Relaxed structures from a DFT study of self-trapped holes (a peroxide at charge +2) in amorphous In-Ga-Zn oxide (In:Ga:Zn = 5:1:6)

They can include metastable forms and reference structures, such as a clean host or a free molecule. Learned potentials proposed many of the starting structures, and made any amorphous part.

A periodic cell (Ga6In30O90Zn36, charge +2), relaxed in r2SCAN:
162
Lattice="12.7547 0 0 0 12.7547 0 0 0 12.7547" pbc="T T T"
Zn 12.515 8.393 0.043
In 7.551 11.378 0.026
O 7.319 0.676 0.19
O 2.018 1.059 0.245
In 8.764 2.268 0.219
Zn 4.698 10.107 0.314
O 0.915 4.294 0.545
Zn 10.229 5.984 0.456
Zn 9.765 9.505 0.55
O 6.874 3.195 0.763
In 11.761 3.395 0.768
O 3.164 11.358 1.039
In 6.449 5.11 1.444
O 6.88 7.253 1.43
Zn 3.064 4.634 1.456
O 9.808 7.707 1.535
O 3.68 8.587 1.469
O 9.167 11.128 1.517
O 6.258 10.057 1.615
O 12.746 12.039 1.628
O 4.666 1.123 1.767
Zn 0.546 5.732 1.848
In 10.603 0.216 1.93
O 0.35 7.759 1.851
In 6.737 1.118 2.117
In 1.2 1.331 2.149
O 12.008 1.956 2.176
O 11.46 5.184 2.163
O 8.941 1.691 2.345
O 4.745 4.809 2.596
In 5.448 8.391 2.605
O 2.34 2.979 2.74
O 8.192 5.004 2.674
O 2.196 5.867 2.828
Zn 7.771 10.501 2.839
Ga 2.996 11.244 2.83
In 11.339 7.841 2.904
In 2.216 7.989 2.914
In 8.356 7.044 3.059
In 4.363 2.659 3.344
O 1.777 9.98 3.483
O 7.219 12.271 3.482
O 6.417 2.535 3.649
In 12.743 11.24 3.581
O 1.857 12.637 3.595
In 8.379 3.206 3.77
O 11.378 9.616 3.874
O 4.418 10.873 3.883
O 10.88 12.422 3.89
Ga 11.224 4.921 4.017
O 6.37 6.934 4.037
Zn 1.772 4.256 4.114
O 8.192 8.974 4.069
O 3.909 7.893 4.189
O 10.302 6.608 4.253
Zn 8.745 0.107 4.532
In 4.569 5.826 4.54
Zn 5.562 12.32 4.525
O 10.185 3.642 4.693
O 4.229 1.097 4.826
O 0.164 5.032 4.757
O 3.548 4.075 4.988
Zn 9.609 9.877 5.042
Ga 2.572 0.418 5.243
O 1.07 7.989 5.41
In 3.607 9.695 5.435
O 8.381 1.758 5.508
Zn 12.347 9.246 5.626
O 12.744 11.152 5.81
Zn 11.117 12.276 5.837
In 6.651 7.848 5.883
O 9.254 11.559 5.933
O 1.757 1.818 6.061
Zn 10.017 7.008 6.186
O 5.556 9.524 6.163
Zn 10.069 2.411 6.26
Zn 0.511 6.191 6.26
O 6.21 12.479 6.337
O 1.932 8.73 6.395
O 10.632 8.851 6.39
O 2.931 11.662 6.358
Zn 3.429 2.811 6.48
O 5.046 6.441 6.616
In 6.666 1.751 6.835
O 6.489 3.809 6.84
O 8.183 6.801 6.814
O 11.266 1.076 6.903
O 11.494 6.175 7.064
Zn 8.115 4.773 7.245
Zn 0.314 1.821 7.341
Zn 7.825 11.746 7.255
Zn 4.492 12.443 7.323
Zn 1.204 11.334 7.364
O 9.671 3.762 7.581
Zn 3.544 7.165 7.673
O 4.595 1.581 7.768
O 1.71 6.46 7.79
Ga 11.183 4.666 7.994
O 3.428 3.902 8.077
Zn 5.718 9.856 8.077
O 12.742 3.613 8.178
Zn 10.826 8.998 8.249
In 5.406 4.922 8.272
O 7.589 10.146 8.263
O 0.542 0.113 8.374
Zn 1.103 8.195 8.449
O 7.439 0.651 8.531
O 4.008 8.901 8.494
Zn 1.763 4.67 8.624
Zn 11.293 12.615 8.555
Zn 7.99 7.172 8.877
O 1.354 10.128 8.959
O 4.818 11.438 8.952
O 7.526 5.296 9.102
O 10.749 10.804 9.133
Ga 3.976 2.404 9.332
O 4.27 6.319 9.445
O 9.567 8.115 9.435
O 12.247 8.225 9.464
O 10.627 1.172 9.817
O 10.875 5.009 9.836
Zn 8.745 1.042 9.896
In 3.243 10.351 9.936
Zn 1.533 0.255 9.994
O 2.333 1.999 10.009
Zn 4.988 8.008 10.034
In 8.68 9.963 10.046
O 5.063 3.772 10.067
O 6.851 8.146 10.122
In 6.168 12.476 10.139
Zn 12.318 3.652 10.168
In 12.373 10.163 10.433
O 1.35 4.554 10.511
Zn 10.89 7.061 10.502
In 8.916 4.571 10.585
O 8.132 11.922 10.72
O 4.955 1.293 10.884
O 8.061 2.683 10.918
O 2.717 11.965 11.127
O 12.704 12.204 11.177
In 4.086 5.402 11.313
Ga 11.51 0.843 11.372
O 4.123 9.097 11.4
O 12.482 2.426 11.639
In 5.993 2.933 11.707
O 9.034 6.363 11.674
Zn 0.848 5.819 11.838
In 1.903 2.884 11.873
O 11.17 9.522 12.04
O 5.522 11.565 12.027
O 6.015 5.667 12.146
In 7.303 7.466 12.078
O 8.192 9.441 12.094
O 1.199 9.537 12.055
O 11.912 6.62 12.17
O 2.601 6.432 12.38
Zn 2.707 8.316 12.488
O 3.752 3.713 12.573
In 4.069 0.306 12.661
O 10.331 0.855 12.737
O 9.987 3.995 12.663
In 1.282 11.581 12.752

A periodic cell (Ga6In30O90Zn36, charge +2), relaxed in HSE06:
162
Lattice="12.7547 0 0 0 12.7547 0 0 0 12.7547" pbc="T T T"
O 10.336 0.842 0.013
Zn 12.52 8.4 0.045
In 7.577 11.412 0.016
O 7.342 0.71 0.168
O 2.045 1.071 0.23
In 8.793 2.288 0.218
Zn 4.719 10.121 0.312
Zn 10.25 5.993 0.447
O 0.919 4.305 0.534
Zn 9.764 9.52 0.556
O 6.897 3.23 0.719
In 11.785 3.401 0.769
O 3.19 11.359 1.033
In 6.439 5.112 1.442
O 6.885 7.249 1.439
Zn 3.045 4.573 1.476
O 9.813 7.708 1.541
O 3.674 8.56 1.467
O 9.141 11.148 1.511
O 6.235 10.024 1.624
O 0.088 12.042 1.601
O 4.684 1.151 1.739
Zn 0.543 5.741 1.831
O 0.339 7.757 1.863
In 10.586 0.268 1.977
In 6.741 1.147 2.078
In 1.204 1.284 2.126
O 12.034 1.959 2.153
O 11.468 5.181 2.168
O 8.936 1.72 2.329
O 4.745 4.799 2.594
In 5.436 8.365 2.592
O 2.337 2.941 2.742
O 8.155 5.021 2.698
O 2.189 5.853 2.82
Zn 7.747 10.501 2.814
Ga 2.997 11.222 2.817
In 11.331 7.826 2.909
In 2.22 7.968 2.889
In 8.348 7.055 3.054
In 4.365 2.649 3.341
O 7.138 12.278 3.434
O 1.788 9.952 3.46
In 0.031 11.205 3.543
O 6.422 2.544 3.605
O 1.89 12.621 3.587
In 8.374 3.218 3.753
O 11.074 12.397 3.828
O 11.4 9.593 3.864
O 4.398 10.855 3.893
Ga 11.231 4.914 4.018
O 6.353 6.941 4.038
O 8.211 8.982 4.029
Zn 1.764 4.233 4.108
O 3.895 7.874 4.176
O 10.3 6.596 4.252
In 4.551 5.819 4.522
Zn 5.496 12.337 4.508
O 10.191 3.614 4.645
Zn 8.395 0.116 4.726
O 4.217 1.108 4.826
O 0.164 5.023 4.768
O 3.551 4.071 4.976
Zn 9.618 9.883 5.014
Ga 2.565 0.41 5.237
In 3.601 9.676 5.425
O 1.068 8.019 5.461
O 8.326 1.831 5.551
Zn 12.332 9.273 5.629
Zn 11.115 12.321 5.745
O 12.75 11.157 5.811
In 6.602 7.794 5.9
O 9.235 11.582 5.893
O 1.76 1.81 6.058
Zn 10.07 2.424 6.242
Zn 10.009 7.024 6.182
O 5.536 9.48 6.176
Zn 0.501 6.206 6.266
O 6.259 12.511 6.303
O 1.951 8.718 6.396
O 10.611 8.868 6.392
O 2.949 11.664 6.351
Zn 3.42 2.816 6.482
O 5.024 6.412 6.609
O 8.165 6.814 6.822
O 11.244 1.066 6.891
In 6.657 1.773 6.919
O 6.478 3.813 6.896
O 11.486 6.19 7.07
Zn 0.298 1.813 7.318
Zn 8.107 4.784 7.268
Zn 7.839 11.736 7.299
Zn 4.518 12.441 7.304
Zn 1.202 11.338 7.358
O 9.682 3.793 7.54
Zn 3.547 7.148 7.696
O 4.605 1.575 7.779
O 1.707 6.46 7.807
Ga 11.185 4.679 7.991
O 3.432 3.889 8.094
Zn 5.711 9.842 8.08
O 12.725 3.609 8.166
In 5.4 4.916 8.301
Zn 10.807 9.021 8.253
O 7.578 10.152 8.3
O 0.547 0.121 8.37
Zn 1.111 8.204 8.464
O 4.014 8.881 8.528
O 7.438 0.64 8.555
Zn 1.756 4.662 8.63
Zn 11.307 12.624 8.558
Zn 7.988 7.175 8.898
O 4.824 11.436 8.941
O 1.364 10.138 8.968
O 7.535 5.298 9.124
O 10.745 10.811 9.15
Ga 3.982 2.402 9.34
O 4.292 6.299 9.465
O 9.564 8.124 9.451
O 12.243 8.249 9.456
O 10.633 1.148 9.849
O 10.864 5 9.831
Zn 8.752 1.026 9.927
In 3.246 10.353 9.928
Zn 1.53 0.258 9.998
O 2.355 1.988 10.026
O 5.078 3.756 10.087
Zn 4.985 7.999 10.064
O 6.849 8.139 10.149
In 8.674 9.953 10.068
In 6.161 12.45 10.146
Zn 12.295 3.615 10.156
In 12.364 10.167 10.44
O 1.308 4.517 10.5
Zn 10.91 7.064 10.486
In 8.921 4.586 10.596
O 8.123 11.913 10.719
O 4.976 1.279 10.882
O 8.093 2.696 10.916
O 2.735 11.961 11.117
O 12.716 12.197 11.176
In 4.109 5.394 11.339
Ga 11.517 0.824 11.405
O 4.137 9.133 11.4
O 12.481 2.411 11.649
In 6.035 2.889 11.684
O 9.022 6.354 11.69
Zn 0.854 5.813 11.807
In 1.897 2.886 11.865
O 1.201 9.537 12.046
O 5.551 11.594 12.048
In 7.315 7.474 12.095
O 8.187 9.455 12.103
O 11.182 9.544 12.06
O 5.998 5.721 12.173
O 11.922 6.63 12.158
O 2.596 6.461 12.291
Zn 2.725 8.33 12.47
O 3.729 3.722 12.567
In 4.069 0.313 12.658
O 10.018 3.992 12.668
In 1.313 11.566 12.728

A periodic cell (Ga6In30O90Zn36, charge +1, net moment 1 μB), relaxed in HSE06:
162
Lattice="12.7547 0 0 0 12.7547 0 0 0 12.7547" pbc="T T T"
In 7.617 11.436 0.013
In 1.296 11.587 0.004
Zn 12.479 8.422 0.057
O 7.338 0.744 0.164
O 2.033 1.069 0.229
In 8.793 2.323 0.222
Zn 4.729 10.142 0.353
O 0.927 4.316 0.489
Zn 10.302 6.063 0.483
Zn 9.793 9.491 0.624
O 6.917 3.293 0.703
In 11.795 3.428 0.747
O 3.173 11.363 1.067
Zn 3.066 4.607 1.491
In 6.447 5.162 1.455
O 6.947 7.292 1.46
O 9.122 11.143 1.524
O 3.58 8.552 1.63
O 0.003 12.077 1.622
O 4.713 1.176 1.702
O 9.968 7.739 1.654
O 6.197 10.014 1.683
Zn 0.56 5.766 1.777
O 0.36 7.751 1.771
In 10.616 0.291 1.929
In 6.756 1.112 2.101
In 1.224 1.315 2.13
O 12.048 1.974 2.124
O 11.498 5.146 2.154
O 8.931 1.724 2.314
O 4.757 4.832 2.612
In 5.389 8.336 2.608
O 2.37 2.942 2.726
O 8.139 5.048 2.732
O 2.164 5.802 2.844
Zn 7.733 10.476 2.846
Ga 2.96 11.178 2.854
In 8.427 7.08 3.055
In 11.531 7.829 3.127
In 2.067 7.936 3.102
In 4.383 2.663 3.332
O 1.691 10 3.486
O 7.195 12.274 3.47
O 6.427 2.545 3.59
In 12.697 11.284 3.569
O 1.869 12.647 3.584
In 8.358 3.223 3.749
O 11.3 9.731 3.804
O 10.835 12.521 3.876
Ga 11.243 4.86 3.997
O 6.286 6.978 4.019
O 4.361 10.851 3.951
Zn 1.761 4.198 4.112
O 8.179 8.958 4.127
O 10.294 6.54 4.267
O 3.764 7.863 4.37
Zn 8.734 0.107 4.523
Zn 5.549 12.303 4.535
O 10.178 3.569 4.602
In 4.533 5.836 4.578
O 0.448 7.675 4.648
O 4.251 1.095 4.786
O 0.117 4.753 4.848
O 3.571 4.059 4.981
Zn 9.685 9.874 5.021
Ga 2.599 0.425 5.219
O 8.353 1.756 5.505
In 3.586 9.694 5.526
Zn 12.545 9.262 5.573
O 12.728 11.231 5.77
Zn 11.091 12.293 5.823
In 6.669 7.849 5.854
O 9.241 11.55 5.919
Zn 0.46 6.27 6.047
O 1.795 1.816 6.059
Zn 10.07 2.417 6.211
Zn 10.075 7.05 6.179
O 5.531 9.474 6.242
O 10.765 8.879 6.358
O 2.957 11.705 6.372
O 6.21 12.48 6.352
Zn 3.441 2.829 6.498
O 1.722 9.122 6.541
O 5.108 6.406 6.646
O 8.21 6.854 6.816
O 11.258 1.087 6.904
In 6.692 1.739 6.87
O 6.535 3.787 6.915
O 11.549 6.225 7.085
Zn 0.316 1.826 7.296
Zn 8.143 4.814 7.263
Zn 1.206 11.343 7.336
Zn 7.826 11.723 7.25
Zn 4.506 12.452 7.361
O 9.723 3.821 7.485
O 1.751 6.512 7.606
Zn 3.618 7.122 7.729
O 4.613 1.596 7.781
Ga 11.227 4.693 7.954
O 3.455 3.919 8.103
Zn 5.734 9.821 8.147
O 0.007 3.622 8.154
Zn 10.85 9.027 8.223
In 5.458 4.908 8.318
O 0.566 0.127 8.364
Zn 1.097 8.214 8.36
O 7.593 10.188 8.351
Zn 1.761 4.739 8.545
O 7.441 0.648 8.556
O 4.019 8.864 8.582
Zn 11.331 12.636 8.566
Zn 7.997 7.214 8.887
O 1.386 10.174 8.984
O 4.817 11.421 8.985
O 7.577 5.322 9.127
O 10.777 10.813 9.151
Ga 3.992 2.426 9.339
O 9.595 8.143 9.433
O 12.29 8.258 9.439
O 4.315 6.29 9.478
O 10.639 1.162 9.833
O 10.881 5.011 9.803
Zn 8.757 1.062 9.909
Zn 1.551 0.252 9.997
O 2.375 1.986 10.038
In 3.249 10.33 9.985
Zn 12.342 3.657 10.132
O 5.104 3.757 10.109
Zn 4.978 7.986 10.139
O 6.847 8.151 10.15
In 8.755 9.988 10.083
In 6.19 12.441 10.142
O 1.359 4.566 10.446
Zn 10.941 7.067 10.447
In 12.394 10.163 10.448
In 8.954 4.615 10.624
O 8.157 11.939 10.732
O 4.986 1.264 10.88
O 8.108 2.719 10.912
O 2.741 11.962 11.146
O 12.723 12.216 11.184
Ga 11.528 0.853 11.383
In 4.108 5.396 11.351
O 4.124 9.117 11.485
O 12.495 2.438 11.619
In 6.048 2.85 11.7
O 9.039 6.38 11.731
Zn 0.878 5.848 11.77
In 1.908 2.906 11.857
O 11.157 9.565 12.037
O 11.933 6.639 12.111
In 7.33 7.508 12.103
O 8.223 9.471 12.116
O 1.196 9.568 12.062
O 5.579 11.589 12.067
O 5.963 5.817 12.208
O 2.607 6.483 12.297
O 3.732 3.729 12.58
Zn 2.704 8.345 12.613
In 4.07 0.305 12.656
O 10.331 0.868 12.734
O 10.024 4.018 12.655
